Relaxed structures: Fm-3m Na2Se(111) on P63/mmc MoTe2(0001)

7 cells of Na2Se(111) on 13 of MoTe2(0001), with [3-1-2] along [7-5-20]; the film is strained by +1.5% and +1.5% in the plane and −0.7% along its normal. The learned potential PET-MAD placed the film on the substrate, for up to three pairs of terminations. DFT then relaxed up to 6 Å on each side of the interface, with the rest of the substrate held and the rest of the film rigid, and the same atoms of each slab alone.

The interface (52 Mo, 70 Na, 35 Se and 104 Te atoms), relaxed in r2SCAN+rVV10:
261
Lattice="-3.5458 12.2831 0 -8.8645 -9.2123 0 0 0 60.48" pbc="T T F"
Te -8.87 -5.118 7.727
Te -5.324 -5.118 7.727
Te -10.642 -2.047 7.727
Te -7.097 -2.047 7.727
Te -3.551 -2.047 7.727
Te -8.87 1.024 7.727
Te -5.324 1.024 7.727
Te -1.778 1.024 7.727
Te -10.642 4.094 7.727
Te -7.097 4.094 7.727
Te -3.551 4.094 7.727
Te -5.324 7.165 7.727
Te -3.551 10.236 7.727
Mo -8.871 -7.164 9.516
Mo -7.099 -4.094 9.516
Mo -8.871 -1.023 9.516
Mo -5.326 -1.023 9.516
Mo -1.78 -1.023 9.516
Mo -10.644 2.048 9.516
Mo -7.099 2.048 9.516
Mo -3.553 2.048 9.516
Mo -8.872 5.119 9.516
Mo -5.326 5.119 9.516
Mo -1.78 5.119 9.516
Mo -7.099 8.19 9.516
Mo -3.553 8.19 9.516
Te -8.87 -5.118 11.31
Te -5.325 -5.118 11.31
Te -10.643 -2.047 11.31
Te -7.098 -2.047 11.31
Te -3.552 -2.047 11.31
Te -8.87 1.024 11.31
Te -5.325 1.023 11.31
Te -1.779 1.024 11.31
Te -10.643 4.094 11.31
Te -7.098 4.094 11.31
Te -3.552 4.094 11.31
Te -5.325 7.165 11.31
Te -3.552 10.236 11.31
Te -8.865 -7.165 14.788
Te -7.092 -4.094 14.788
Te -8.865 -1.024 14.788
Te -5.319 -1.024 14.788
Te -1.773 -1.024 14.788
Te -10.638 2.047 14.788
Te -7.092 2.047 14.788
Te -3.546 2.047 14.788
Te -8.865 5.118 14.788
Te -5.319 5.118 14.788
Te -1.773 5.118 14.788
Te -7.092 8.189 14.788
Te -3.546 8.189 14.788
Mo -8.865 -5.118 16.583
Mo -5.319 -5.118 16.583
Mo -10.637 -2.047 16.583
Mo -7.092 -2.047 16.583
Mo -3.546 -2.047 16.583
Mo -8.865 1.024 16.583
Mo -5.319 1.024 16.583
Mo -1.773 1.024 16.583
Mo -10.637 4.094 16.583
Mo -7.092 4.094 16.583
Mo -3.546 4.094 16.583
Mo -5.319 7.165 16.583
Mo -3.546 10.236 16.583
Te -8.865 -7.165 18.379
Te -7.092 -4.094 18.379
Te -8.865 -1.024 18.379
Te -5.319 -1.024 18.379
Te -1.773 -1.024 18.379
Te -10.638 2.047 18.379
Te -7.092 2.047 18.379
Te -3.546 2.047 18.379
Te -8.865 5.118 18.379
Te -5.319 5.118 18.379
Te -1.773 5.118 18.379
Te -7.092 8.189 18.379
Te -3.546 8.189 18.379
Te -8.865 -5.118 21.908
Te -5.319 -5.118 21.908
Te -10.637 -2.047 21.908
Te -7.092 -2.047 21.908
Te -3.546 -2.047 21.908
Te -8.865 1.024 21.908
Te -5.319 1.024 21.908
Te -1.773 1.024 21.908
Te -10.637 4.094 21.908
Te -7.092 4.094 21.908
Te -3.546 4.094 21.908
Te -5.319 7.165 21.908
Te -3.546 10.236 21.908
Mo -8.865 -7.165 23.703
Mo -7.092 -4.094 23.703
Mo -8.865 -1.024 23.703
Mo -5.319 -1.024 23.703
Mo -1.773 -1.024 23.703
Mo -10.638 2.047 23.703
Mo -7.092 2.047 23.703
Mo -3.546 2.047 23.703
Mo -8.865 5.118 23.703
Mo -5.319 5.118 23.703
Mo -1.773 5.118 23.703
Mo -7.092 8.189 23.703
Mo -3.546 8.189 23.703
Te -8.865 -5.118 25.498
Te -5.319 -5.118 25.498
Te -10.637 -2.047 25.498
Te -7.092 -2.047 25.498
Te -3.546 -2.047 25.498
Te -8.865 1.024 25.498
Te -5.319 1.024 25.498
Te -1.773 1.024 25.498
Te -10.637 4.094 25.498
Te -7.092 4.094 25.498
Te -3.546 4.094 25.498
Te -5.319 7.165 25.498
Te -3.546 10.236 25.498
Te -8.846 -7.168 28.954
Te -7.078 -4.09 28.986
Te -8.853 -1.029 29.001
Te -5.316 -1.029 28.978
Te -1.76 -1.04 28.957
Te -10.623 2.031 28.981
Te -7.091 2.037 28.987
Te -3.543 2.044 28.953
Te -8.854 5.111 28.982
Te -5.309 5.112 28.981
Te -1.756 5.119 28.977
Te -7.079 8.181 28.982
Te -3.526 8.175 28.988
Mo -1.762 1.018 30.727
Mo -8.852 -5.13 30.763
Mo -5.31 -5.123 30.778
Mo -10.621 -2.059 30.792
Mo -7.078 -2.047 30.792
Mo -3.535 -2.043 30.762
Mo -8.859 1.015 30.794
Mo -5.304 1.021 30.763
Mo -10.636 4.082 30.762
Mo -7.081 4.084 30.777
Mo -3.525 4.082 30.759
Mo -5.304 7.159 30.778
Mo -3.539 10.23 30.767
Te -8.867 -7.181 32.546
Te -1.763 -1.013 32.547
Te -3.52 2.035 32.545
Te -8.862 5.108 32.55
Te -5.3 5.104 32.55
Te -7.078 8.191 32.549
Te -7.084 -4.105 32.568
Te -8.853 -1.031 32.6
Te -5.296 -1.018 32.572
Te -10.64 2.044 32.575
Te -7.074 2.039 32.572
Te -1.758 5.095 32.572
Te -3.535 8.186 32.572
Na -1.709 0.973 35.544
Na -8.554 -3.846 35.574
Na -11.323 0.101 35.568
Na -6.521 0.527 35.567
Na -3.738 -3.407 35.671
Na -9.309 4.476 35.665
Na -4.486 4.921 35.659
Se -8.296 -6.626 36.432
Se -6.275 -2.242 36.423
Se -9.05 1.697 36.421
Se -4.244 2.138 36.433
Se -7.027 6.091 36.431
Se -2.21 6.537 36.422
Se -4.994 10.478 36.43
Na -6.026 -5.016 37.419
Na -8.8 -1.072 37.415
Na -3.988 -0.623 37.421
Na -11.596 2.867 37.42
Na -6.773 3.299 37.419
Na -1.95 3.746 37.421
Na -4.734 7.706 37.417
Na -8.291 -6.631 39.365
Na -6.269 -2.243 39.359
Na -9.053 1.701 39.358
Na -4.242 2.144 39.366
Na -7.026 6.091 39.359
Na -2.212 6.531 39.358
Na -5 10.476 39.364
Se -6.013 -5.022 40.314
Se -8.799 -1.074 40.314
Se -3.987 -0.636 40.314
Se -11.585 2.874 40.314
Se -6.773 3.313 40.314
Se -1.961 3.751 40.314
Se -4.747 7.699 40.314
Na -8.546 -3.853 41.267
Na -3.734 -3.414 41.267
Na -11.332 0.096 41.267
Na -6.52 0.534 41.267
Na -1.708 0.973 41.267
Na -9.306 4.482 41.267
Na -4.494 4.921 41.267
Na -6.013 -5.022 43.222
Na -8.799 -1.074 43.222
Na -3.987 -0.636 43.222
Na -11.585 2.874 43.222
Na -6.773 3.313 43.222
Na -1.961 3.751 43.222
Na -4.747 7.699 43.222
Se -8.546 -3.853 44.175
Se -3.734 -3.414 44.175
Se -11.332 0.096 44.175
Se -6.52 0.534 44.175
Se -1.708 0.973 44.175
Se -9.306 4.482 44.175
Se -4.494 4.921 44.175
Na -8.293 -6.631 45.128
Na -6.267 -2.244 45.128
Na -9.053 1.704 45.128
Na -4.24 2.143 45.128
Na -7.026 6.091 45.128
Na -2.214 6.53 45.128
Na -5 10.478 45.128
Na -8.546 -3.853 47.082
Na -3.734 -3.414 47.082
Na -11.332 0.096 47.082
Na -6.52 0.534 47.082
Na -1.708 0.973 47.082
Na -9.306 4.482 47.082
Na -4.494 4.921 47.082
Se -8.293 -6.631 48.035
Se -6.267 -2.244 48.035
Se -9.053 1.704 48.035
Se -4.24 2.143 48.035
Se -7.026 6.091 48.035
Se -2.214 6.53 48.035
Se -5 10.478 48.035
Na -6.014 -5.028 48.99
Na -8.8 -1.08 48.99
Na -3.987 -0.642 48.99
Na -11.585 2.868 48.99
Na -6.773 3.306 48.99
Na -1.961 3.745 48.99
Na -4.747 7.693 48.99
Na -8.293 -6.619 50.924
Na -6.267 -2.233 50.924
Na -9.053 1.715 50.924
Na -4.241 2.154 50.924
Na -7.027 6.102 50.924
Na -2.215 6.541 50.924
Na -5.001 10.489 50.924
Se -6.011 -5.017 51.928
Se -8.797 -1.069 51.928
Se -3.985 -0.63 51.928
Se -11.583 2.879 51.928
Se -6.771 3.318 51.928
Se -1.959 3.757 51.928
Se -4.745 7.705 51.928
Na -8.546 -3.848 52.763
Na -3.734 -3.41 52.763
Na -11.332 0.1 52.763
Na -6.52 0.538 52.763
Na -1.708 0.977 52.763
Na -9.306 4.487 52.763
Na -4.494 4.925 52.763

The strained slab of Fm-3m Na2Se(111) alone (70 Na and 35 Se atoms), relaxed in r2SCAN+rVV10:
105
Lattice="-3.5458 12.2831 0 -8.8645 -9.2123 0 0 0 30.24" pbc="T T F"
Na -8.539 -3.851 6.545
Na -11.329 0.098 6.541
Na -6.519 0.536 6.548
Na -1.702 0.972 6.548
Na -9.304 4.484 6.54
Na -4.492 4.922 6.544
Na -3.73 -3.413 6.551
Se -8.288 -6.633 7.369
Se -6.262 -2.244 7.371
Se -9.048 1.705 7.368
Se -4.234 2.143 7.367
Se -7.023 6.09 7.372
Se -2.208 6.53 7.369
Se -4.995 10.475 7.371
Na -6.012 -5.025 8.364
Na -8.798 -1.072 8.363
Na -3.983 -0.633 8.364
Na -11.58 2.872 8.365
Na -6.771 3.315 8.365
Na -1.958 3.753 8.364
Na -4.739 7.697 8.363
Na -8.293 -6.632 10.293
Na -6.265 -2.245 10.294
Na -9.051 1.704 10.294
Na -4.241 2.142 10.295
Na -7.025 6.092 10.296
Na -2.211 6.526 10.299
Na -5.002 10.477 10.297
Se -6.013 -5.023 11.252
Se -8.799 -1.075 11.252
Se -3.986 -0.636 11.252
Se -11.585 2.873 11.252
Se -6.772 3.312 11.252
Se -1.96 3.751 11.252
Se -4.746 7.699 11.252
Na -8.545 -3.853 12.205
Na -3.733 -3.414 12.205
Na -11.331 0.095 12.205
Na -6.519 0.534 12.205
Na -1.707 0.972 12.205
Na -9.305 4.482 12.205
Na -4.493 4.92 12.205
Na -6.012 -5.023 14.159
Na -8.798 -1.075 14.159
Na -3.986 -0.636 14.159
Na -11.584 2.873 14.159
Na -6.772 3.312 14.159
Na -1.96 3.75 14.159
Na -4.746 7.699 14.159
Se -8.545 -3.853 15.112
Se -3.733 -3.415 15.112
Se -11.331 0.095 15.112
Se -6.519 0.534 15.112
Se -1.707 0.972 15.112
Se -9.305 4.482 15.112
Se -4.493 4.92 15.112
Na -8.292 -6.631 16.065
Na -6.266 -2.245 16.065
Na -9.052 1.703 16.065
Na -4.239 2.142 16.065
Na -7.026 6.09 16.065
Na -2.213 6.529 16.065
Na -4.999 10.477 16.065
Na -8.545 -3.853 18.02
Na -3.733 -3.415 18.02
Na -11.331 0.095 18.02
Na -6.519 0.533 18.02
Na -1.707 0.972 18.02
Na -9.305 4.482 18.02
Na -4.493 4.92 18.02
Se -8.292 -6.632 18.972
Se -6.266 -2.245 18.972
Se -9.052 1.703 18.972
Se -4.24 2.142 18.972
Se -7.026 6.09 18.972
Se -2.213 6.529 18.972
Se -5 10.477 18.972
Na -6.013 -5.029 19.927
Na -8.799 -1.081 19.927
Na -3.987 -0.642 19.927
Na -11.585 2.867 19.927
Na -6.773 3.306 19.927
Na -1.96 3.744 19.927
Na -4.746 7.693 19.927
Na -8.293 -6.62 21.861
Na -6.266 -2.233 21.861
Na -9.053 1.715 21.861
Na -4.24 2.153 21.861
Na -7.026 6.102 21.861
Na -2.214 6.54 21.861
Na -5 10.488 21.861
Se -6.011 -5.018 22.866
Se -8.796 -1.07 22.866
Se -3.984 -0.631 22.866
Se -11.583 2.879 22.866
Se -6.77 3.317 22.866
Se -1.958 3.756 22.866
Se -4.744 7.704 22.866
Na -8.545 -3.849 23.7
Na -3.733 -3.41 23.7
Na -11.331 0.099 23.7
Na -6.519 0.538 23.7
Na -1.707 0.976 23.7
Na -9.305 4.486 23.7
Na -4.493 4.925 23.7
